Relaxed crystal structures

YOF (Fddd), relaxed in r2SCAN:
{"group": "Fddd", "origin": 1, "cell": {"a": 7.828, "b": 7.565, "c": 10.724}, "sites": [["Y", "16e", 0.2782, 0, 0], ["O", "16g", 0, 0, 0.3699], ["F", "16g", 0, 0, 0.1183]]}

LaOF (Fddd), relaxed in PBEsol:
{"group": "Fddd", "origin": 1, "cell": {"a": 8.242, "b": 8.031, "c": 11.326}, "sites": [["La", "16e", 0.2748, 0, 0], ["O", "16g", 0, 0, 0.3718], ["F", "16g", 0, 0, 0.119]]}

LuOF (Fddd), relaxed in r2SCAN:
{"group": "Fddd", "origin": 1, "cell": {"a": 7.736, "b": 7.385, "c": 10.53}, "sites": [["Lu", "16e", 0.2808, 0, 0], ["O", "16g", 0, 0, 0.37], ["F", "16g", 0, 0, 0.1187]]}

BiOF (Fddd), relaxed in PBEsol:
{"group": "Fddd", "origin": 1, "cell": {"a": 8.208, "b": 7.945, "c": 11.364}, "sites": [["Bi", "16e", 0.2823, 0, 0], ["O", "16g", 0, 0, 0.3805], ["F", "16g", 0, 0, 0.1317]]}

YOF (P-43m), relaxed in r2SCAN:
{"group": "P-43m", "cell": {"a": 5.416}, "sites": [["Y", "4e", 0.2686, 0.2686, 0.2686], ["O", "1b", 0.5, 0.5, 0.5], ["O", "3c", 0, 0.5, 0.5], ["F", "1a", 0, 0, 0], ["F", "3d", 0.5, 0, 0]]}

BiOF (P-43m), relaxed in PBEsol:
{"group": "P-43m", "cell": {"a": 5.65}, "sites": [["Bi", "4e", 0.2664, 0.2664, 0.2664], ["O", "1b", 0.5, 0.5, 0.5], ["O", "3c", 0, 0.5, 0.5], ["F", "1a", 0, 0, 0], ["F", "3d", 0.5, 0, 0]]}

TlOF (P-43m), relaxed in r2SCAN:
{"group": "P-43m", "cell": {"a": 5.451}, "sites": [["Tl", "4e", 0.2676, 0.2676, 0.2676], ["O", "1b", 0.5, 0.5, 0.5], ["O", "3c", 0, 0.5, 0.5], ["F", "1a", 0, 0, 0], ["F", "3d", 0.5, 0, 0]]}

YOF (Fddd), relaxed in PBEsol:
{"group": "Fddd", "origin": 1, "cell": {"a": 7.804, "b": 7.509, "c": 10.667}, "sites": [["Y", "16e", 0.2789, 0, 0], ["O", "16g", 0, 0, 0.3703], ["F", "16g", 0, 0, 0.1187]]}

InOF (Fddd), relaxed in PBEsol:
{"group": "Fddd", "origin": 1, "cell": {"a": 9.497, "b": 6.196, "c": 10.831}, "sites": [["In", "16e", 0.3195, 0, 0], ["O", "16g", 0, 0, 0.3732], ["F", "16g", 0, 0, 0.1279]]}

YOF (P4222), relaxed in r2SCAN:
{"group": "P4_222", "cell": {"a": 5.419, "c": 5.387}, "sites": [["Y", "4n", 0.2691, 0.2691, 0.25], ["O", "2b", 0.5, 0.5, 0], ["O", "2c", 0, 0.5, 0], ["F", "2a", 0, 0, 0], ["F", "2d", 0, 0.5, 0.5]]}
